Relaxed structures: Pm-3m KHgF3(100) on P42/mnm SnO2(100)

3 cells of KHgF3(100) on 4 of SnO2(100), with [011] along [001]; the film is strained by +0.5% and −0.7% in the plane and +0.3% along its normal. The learned potential PET-MAD placed the film on the substrate, for up to three pairs of terminations. DFT then relaxed up to 6 Å on each side of the interface, with the rest of the substrate held and the rest of the film rigid, and the same atoms of each slab alone.

The interface (45 F, 15 Hg, 15 K, 64 O and 32 Sn atoms), relaxed in r2SCAN+rVV10:
171
Lattice="-6.4097 0 0 -3.2048 -9.5039 0 0 0 53.76" pbc="T T F"
O -6.411 -7.779 6.749
O -3.206 -7.779 6.749
O -6.411 -3.027 6.749
O -3.206 -3.027 6.749
Sn -8.013 -7.183 7.783
Sn -4.808 -7.183 7.783
Sn -4.808 -2.431 7.783
Sn -1.603 -2.431 7.783
O -6.41 -6.079 8.642
O -3.205 -6.079 8.642
O -6.41 -1.327 8.642
O -3.205 -1.327 8.642
O -8.013 -8.531 9.3
O -4.809 -8.531 9.3
O -4.809 -3.779 9.3
O -1.604 -3.779 9.3
Sn -6.411 -9.499 10.185
Sn -3.206 -9.499 10.185
Sn -6.411 -4.747 10.185
Sn -3.206 -4.747 10.185
O -8.013 -5.681 11.092
O -4.809 -5.681 11.092
O -4.809 -0.93 11.092
O -1.604 -0.93 11.092
O -6.41 -8.053 11.644
O -3.205 -8.053 11.644
O -6.41 -3.301 11.644
O -3.205 -3.301 11.644
Sn -8.012 -7.128 12.557
Sn -4.807 -7.128 12.557
Sn -4.807 -2.376 12.557
Sn -1.602 -2.376 12.557
O -6.41 -6.204 13.48
O -3.205 -6.204 13.48
O -6.41 -1.452 13.48
O -3.205 -1.452 13.48
O -8.012 -8.58 14.009
O -4.807 -8.58 14.009
O -4.807 -3.828 14.009
O -1.602 -3.828 14.009
Sn -6.41 -4.752 14.933
Sn -3.205 -4.752 14.933
Sn -3.205 0 14.933
Sn 0 0 14.933
O -8.012 -5.676 15.856
O -4.807 -5.676 15.856
O -4.807 -0.923 15.856
O -1.602 -0.923 15.856
O -6.41 -8.052 16.385
O -3.205 -8.052 16.385
O -6.41 -3.3 16.385
O -3.205 -3.3 16.385
Sn -8.012 -7.128 17.309
Sn -4.807 -7.128 17.309
Sn -4.807 -2.376 17.309
Sn -1.602 -2.376 17.309
O -6.41 -6.204 18.232
O -3.205 -6.204 18.232
O -6.41 -1.452 18.232
O -3.205 -1.452 18.232
O -8.012 -8.58 18.761
O -4.807 -8.58 18.761
O -4.807 -3.828 18.761
O -1.602 -3.828 18.761
Sn -6.41 -4.752 19.685
Sn -3.205 -4.752 19.685
Sn -3.205 0 19.685
Sn 0 0 19.685
O -8.016 -5.673 20.602
O -4.803 -5.679 20.61
O -4.807 -0.923 20.603
O -1.603 -0.918 20.599
O -6.406 -8.04 21.106
O -3.208 -8.049 21.126
O -6.415 -3.309 21.152
O -3.202 -3.304 21.159
Sn -8.019 -7.136 22.028
Sn -4.797 -7.159 22.056
Sn -4.813 -2.366 22.07
Sn -1.601 -2.342 22.065
O -6.403 -6.212 22.913
O -3.204 -6.182 22.999
O -3.215 -1.455 22.993
O -6.407 -1.414 22.96
O -4.845 -8.609 23.501
O -7.995 -8.517 23.491
O -4.823 -3.784 23.568
O -1.571 -3.751 23.564
Sn -6.413 -4.844 24.333
Sn -3.187 -9.442 24.427
Sn -3.165 -4.733 24.48
Sn -3.264 -0.035 24.489
O -1.584 -0.889 25.344
O -4.836 -5.577 25.379
O -4.873 -0.774 25.439
O -7.93 -5.504 25.472
F -3.326 -7.966 25.797
F -6.257 -8.09 25.886
F -3.222 -3.373 25.97
Hg -1.127 -2.133 26.833
Hg -7.971 -7.336 27.143
Hg -4.752 -5.156 27.402
F -6.576 -3.412 28.052
F -3.214 -6.591 28.431
F -6.394 -6.326 28.481
F -1.918 -1.47 29.046
F -7.813 -8.658 29.084
F -4.233 -4.183 29.193
K -4.964 -8.303 29.37
K -4.66 -1.67 29.427
K -1.677 -4.816 29.67
Hg -7.991 -8.046 31.345
F -6.389 -6.462 31.345
F -3.184 -6.462 31.345
Hg -4.786 -4.878 31.345
F -6.389 -3.294 31.345
F -3.184 -3.294 31.345
Hg -1.581 -1.71 31.345
F -6.389 -0.126 31.345
F -3.184 -0.126 31.345
F -7.991 -8.046 33.607
K -4.786 -8.046 33.607
K -7.991 -4.878 33.607
F -4.786 -4.878 33.607
K -4.786 -1.71 33.607
F -1.581 -1.71 33.607
Hg -7.991 -8.046 35.869
F -6.389 -6.462 35.869
F -3.184 -6.462 35.869
Hg -4.786 -4.878 35.869
F -6.389 -3.294 35.869
F -3.184 -3.294 35.869
Hg -1.581 -1.71 35.869
F -6.389 -0.126 35.869
F -3.184 -0.126 35.869
F -7.991 -8.046 38.132
K -4.786 -8.046 38.132
K -7.991 -4.878 38.132
F -4.786 -4.878 38.132
K -4.786 -1.71 38.132
F -1.581 -1.71 38.132
Hg -7.991 -8.046 40.394
F -6.389 -6.462 40.394
F -3.184 -6.462 40.394
Hg -4.786 -4.878 40.394
F -6.389 -3.294 40.394
F -3.184 -3.294 40.394
Hg -1.581 -1.71 40.394
F -6.389 -0.126 40.394
F -3.184 -0.126 40.394
K -4.823 -7.914 42.49
K -1.618 -4.746 42.49
K -4.823 -1.578 42.49
F -7.954 -8.328 42.63
F -4.749 -5.16 42.63
F -1.544 -1.992 42.63
F -2.933 -6.505 44.422
F -6.138 -3.337 44.422
F -2.933 -0.169 44.422
Hg -7.789 -8.156 44.89
Hg -4.585 -4.988 44.89
Hg -1.38 -1.82 44.89
F -5.954 -6.809 45.036
F -2.749 -3.641 45.036
F -5.954 -0.473 45.036
K -4.393 -8.331 46.519
K -7.598 -5.163 46.519
K -4.393 -1.995 46.519
F -8.338 -7.633 46.978
F -5.133 -4.465 46.978
F -1.929 -1.297 46.978

The strained slab of Pm-3m KHgF3(100) alone (45 F, 15 Hg and 15 K atoms), relaxed in r2SCAN+rVV10:
75
Lattice="-6.4097 0 0 -3.2048 -9.5039 0 0 0 34.56" pbc="T T F"
F -6.261 -7.288 6.801
F -3.131 -4.909 7.185
F -3.794 -1.532 7.699
Hg -8.004 -7.485 7.764
Hg -2.154 -2.64 7.77
Hg -4.92 -5.503 8
F -6.868 -3.69 7.957
F -3.528 -7.623 8.321
F -6.418 -6.232 9.254
F -7.799 -8.608 9.915
F -4.247 -4.325 9.947
F -1.432 -1.658 9.893
K -5.046 -1.726 10.081
K -5.099 -8.431 10.184
K -1.664 -4.732 10.449
Hg -7.998 -8.057 12.154
F -6.396 -6.473 12.154
F -3.191 -6.473 12.154
Hg -4.794 -4.889 12.154
F -6.396 -3.305 12.154
F -3.191 -3.305 12.154
Hg -1.589 -1.721 12.154
F -6.396 -0.137 12.154
F -3.191 -0.137 12.154
F -7.998 -8.057 14.416
K -4.794 -8.057 14.416
K -7.998 -4.889 14.416
F -4.794 -4.889 14.416
K -4.794 -1.721 14.416
F -1.589 -1.721 14.416
Hg -7.998 -8.057 16.678
F -6.396 -6.473 16.678
F -3.191 -6.473 16.678
Hg -4.794 -4.889 16.678
F -6.396 -3.305 16.678
F -3.191 -3.305 16.678
Hg -1.589 -1.721 16.678
F -6.396 -0.137 16.678
F -3.191 -0.137 16.678
F -7.998 -8.057 18.94
K -4.794 -8.057 18.94
K -7.998 -4.889 18.94
F -4.794 -4.889 18.94
K -4.794 -1.721 18.94
F -1.589 -1.721 18.94
Hg -7.998 -8.057 21.202
F -6.396 -6.473 21.202
F -3.191 -6.473 21.202
Hg -4.794 -4.889 21.202
F -6.396 -3.305 21.202
F -3.191 -3.305 21.202
Hg -1.589 -1.721 21.202
F -6.396 -0.137 21.202
F -3.191 -0.137 21.202
K -4.83 -7.925 23.298
K -1.625 -4.757 23.298
K -4.83 -1.589 23.298
F -7.961 -8.339 23.438
F -4.756 -5.171 23.438
F -1.552 -2.003 23.438
F -2.94 -6.516 25.23
F -6.145 -3.348 25.23
F -2.94 -0.18 25.23
Hg -7.797 -8.167 25.698
Hg -4.592 -4.999 25.698
Hg -1.387 -1.831 25.698
F -5.961 -6.819 25.845
F -2.756 -3.652 25.845
F -5.961 -0.484 25.845
K -4.401 -8.342 27.327
K -7.605 -5.174 27.327
K -4.401 -2.006 27.327
F -8.345 -7.644 27.787
F -5.141 -4.476 27.787
F -1.936 -1.308 27.787

The interface (45 F, 15 Hg, 15 K, 64 O and 32 Sn atoms), relaxed in r2SCAN+rVV10:
171
Lattice="-6.4097 0 0 -3.2048 -9.5039 0 0 0 53.76" pbc="T T F"
O -6.411 -7.779 7.251
O -3.206 -7.779 7.251
O -6.411 -3.027 7.251
O -3.206 -3.027 7.251
Sn -8.013 -7.183 8.286
Sn -4.808 -7.183 8.286
Sn -4.808 -2.431 8.286
Sn -1.603 -2.431 8.286
O -6.41 -6.079 9.145
O -3.205 -6.079 9.145
O -6.41 -1.327 9.145
O -3.205 -1.327 9.145
O -8.013 -8.531 9.803
O -4.809 -8.531 9.803
O -4.809 -3.779 9.803
O -1.604 -3.779 9.803
Sn -6.411 -9.499 10.688
Sn -3.206 -9.499 10.688
Sn -6.411 -4.747 10.688
Sn -3.206 -4.747 10.688
O -8.013 -5.681 11.595
O -4.809 -5.681 11.595
O -4.809 -0.93 11.595
O -1.604 -0.93 11.595
O -6.41 -8.053 12.147
O -3.205 -8.053 12.147
O -6.41 -3.301 12.147
O -3.205 -3.301 12.147
Sn -8.012 -7.128 13.059
Sn -4.807 -7.128 13.059
Sn -4.807 -2.376 13.059
Sn -1.602 -2.376 13.059
O -6.41 -6.204 13.983
O -3.205 -6.204 13.983
O -6.41 -1.452 13.983
O -3.205 -1.452 13.983
O -8.012 -8.58 14.512
O -4.807 -8.58 14.512
O -4.807 -3.828 14.512
O -1.602 -3.828 14.512
Sn -6.41 -4.752 15.435
Sn -3.205 -4.752 15.435
Sn -3.205 0 15.435
Sn 0 0 15.435
O -8.012 -5.676 16.359
O -4.807 -5.676 16.359
O -4.807 -0.923 16.359
O -1.602 -0.923 16.359
O -6.41 -8.052 16.888
O -3.205 -8.052 16.888
O -6.41 -3.3 16.888
O -3.205 -3.3 16.888
Sn -8.012 -7.128 17.811
Sn -4.807 -7.128 17.811
Sn -4.807 -2.376 17.811
Sn -1.602 -2.376 17.811
O -6.41 -6.204 18.735
O -3.205 -6.204 18.735
O -6.41 -1.452 18.735
O -3.205 -1.452 18.735
O -8.012 -8.58 19.264
O -4.807 -8.58 19.264
O -4.807 -3.828 19.264
O -1.602 -3.828 19.264
Sn -6.41 -4.752 20.188
Sn -3.205 -4.752 20.188
Sn -3.205 0 20.188
Sn 0 0 20.188
O -8.009 -5.681 21.116
O -4.81 -5.676 21.113
O -4.806 -0.915 21.099
O -1.603 -0.903 21.125
O -6.42 -8.054 21.626
O -3.191 -8.054 21.618
O -6.413 -3.287 21.647
O -3.205 -3.286 21.637
Sn -4.818 -7.162 22.527
Sn -4.805 -2.363 22.549
Sn -7.999 -7.157 22.558
Sn -1.606 -2.329 22.591
O -3.215 -6.25 23.419
O -6.4 -6.203 23.505
O -6.369 -1.443 23.512
O -3.243 -1.42 23.497
O -4.785 -8.549 23.987
O -1.642 -3.802 23.964
O -8.01 -8.568 24.062
O -4.793 -3.772 24.078
Sn -3.212 -4.868 24.811
Sn -6.374 -9.459 24.977
Sn -6.44 -4.731 24.956
Sn -0.005 -0.006 24.998
O -1.615 -0.925 25.796
O -8.078 -5.443 25.886
O -4.762 -5.409 26.037
O -4.755 -0.67 26.18
F -6.598 -3.207 26.302
F -6.226 -8.043 26.431
F -3.263 -8.031 26.407
K -4.418 -3.062 27.358
K -7.758 -6.641 27.89
Hg -4.526 -6.491 28.124
K -1.347 -0.115 28.086
Hg -1.251 -3.333 28.425
Hg -4.536 -0.095 28.356
F -2.973 -4.758 28.582
F -6.03 -4.88 28.702
F -6.069 -1.819 28.971
F -2.917 -1.832 28.96
F -3.044 -7.944 29.14
F -6.083 -8.003 29.189
F -4.601 -0.115 30.591
F -4.51 -6.14 30.668
F -1.315 -3.654 30.701
K -4.204 -3.435 30.812
K -7.242 -6.305 31.035
K -4.115 -9.392 31.136
F -9.044 -7.941 32.864
F -5.839 -7.941 32.864
Hg -4.237 -6.357 32.864
F -5.839 -4.773 32.864
F -2.635 -4.773 32.864
Hg -7.442 -3.189 32.864
F -5.839 -1.605 32.864
F -2.635 -1.605 32.864
Hg -4.237 -0.021 32.864
K -7.442 -6.357 35.126
F -4.237 -6.357 35.126
F -7.442 -3.189 35.126
K -4.237 -3.189 35.126
F -4.237 -0.021 35.126
K -1.032 -0.021 35.126
F -9.044 -7.941 37.388
F -5.839 -7.941 37.388
Hg -4.237 -6.357 37.388
F -5.839 -4.773 37.388
F -2.635 -4.773 37.388
Hg -7.442 -3.189 37.388
F -5.839 -1.605 37.388
F -2.635 -1.605 37.388
Hg -4.237 -0.021 37.388
K -7.442 -6.357 39.65
F -4.237 -6.357 39.65
F -7.442 -3.189 39.65
K -4.237 -3.189 39.65
F -4.237 -0.021 39.65
K -1.032 -0.021 39.65
F -9.044 -7.941 41.913
F -5.839 -7.941 41.913
Hg -4.237 -6.357 41.913
F -5.839 -4.773 41.913
F -2.635 -4.773 41.913
Hg -7.442 -3.189 41.913
F -5.839 -1.605 41.913
F -2.635 -1.605 41.913
Hg -4.237 -0.021 41.913
F -4.231 -6.364 44.158
F -7.436 -3.196 44.158
F -4.231 -0.028 44.158
K -7.431 -6.362 44.281
K -4.227 -3.194 44.281
K -1.022 -0.026 44.281
F -9.035 -7.942 46.323
F -5.834 -7.945 46.313
F -5.83 -4.774 46.323
F -2.629 -4.777 46.313
F -5.834 -1.609 46.313
F -2.625 -1.606 46.323
Hg -4.232 -6.36 46.438
Hg -7.437 -3.192 46.438
Hg -4.232 -0.024 46.438

The strained slab of Pm-3m KHgF3(100) alone (45 F, 15 Hg and 15 K atoms), relaxed in r2SCAN+rVV10:
75
Lattice="-6.4097 0 0 -3.2048 -9.5039 0 0 0 33.6" pbc="T T F"
F -6.924 -8.943 6.802
F -1.464 -3.513 6.778
F -4.828 -5.942 6.963
K -1.355 -0.548 6.994
K -7.402 -6.344 7.14
K -4.02 -3.53 7.409
F -5.757 -1.788 8.197
Hg -7.596 -9.49 8.808
F -3.369 -8.576 8.755
Hg -7.347 -3.323 8.901
F -2.733 -1.702 8.93
Hg -4.401 -6.521 8.999
F -2.434 -5.131 9.1
F -6.506 -7.52 9.399
F -5.521 -4.494 9.633
F -4.661 -0.367 11.007
F -3.871 -6.861 11.102
F -1.27 -2.876 11.065
K -4.033 -2.981 11.172
K -0.973 -0.079 11.191
K -7.632 -6.245 11.297
F -9.083 -7.959 13.285
F -5.878 -7.959 13.285
Hg -4.276 -6.375 13.285
F -5.879 -4.791 13.285
F -2.674 -4.791 13.285
Hg -7.481 -3.207 13.285
F -5.878 -1.623 13.285
F -2.674 -1.623 13.285
Hg -4.276 -0.039 13.285
K -7.481 -6.375 15.547
F -4.276 -6.375 15.547
F -7.481 -3.207 15.547
K -4.276 -3.207 15.547
F -4.276 -0.039 15.547
K -1.071 -0.039 15.547
F -9.083 -7.959 17.809
F -5.878 -7.959 17.809
Hg -4.276 -6.375 17.809
F -5.879 -4.791 17.809
F -2.674 -4.791 17.809
Hg -7.481 -3.207 17.809
F -5.878 -1.623 17.809
F -2.674 -1.623 17.809
Hg -4.276 -0.039 17.809
K -7.481 -6.375 20.071
F -4.276 -6.375 20.071
F -7.481 -3.207 20.071
K -4.276 -3.207 20.071
F -4.276 -0.039 20.071
K -1.071 -0.039 20.071
F -9.083 -7.959 22.333
F -5.878 -7.959 22.333
Hg -4.276 -6.375 22.333
F -5.879 -4.791 22.333
F -2.674 -4.791 22.333
Hg -7.481 -3.207 22.333
F -5.878 -1.623 22.333
F -2.674 -1.623 22.333
Hg -4.276 -0.039 22.333
F -4.27 -6.382 24.579
F -7.475 -3.215 24.579
F -4.27 -0.046 24.579
K -7.471 -6.38 24.701
K -4.266 -3.212 24.701
K -1.061 -0.044 24.701
F -9.074 -7.96 26.744
F -5.873 -7.963 26.734
F -5.869 -4.792 26.744
F -2.668 -4.795 26.734
F -5.873 -1.627 26.734
F -2.664 -1.624 26.744
Hg -4.271 -6.378 26.859
Hg -7.476 -3.21 26.859
Hg -4.271 -0.042 26.859
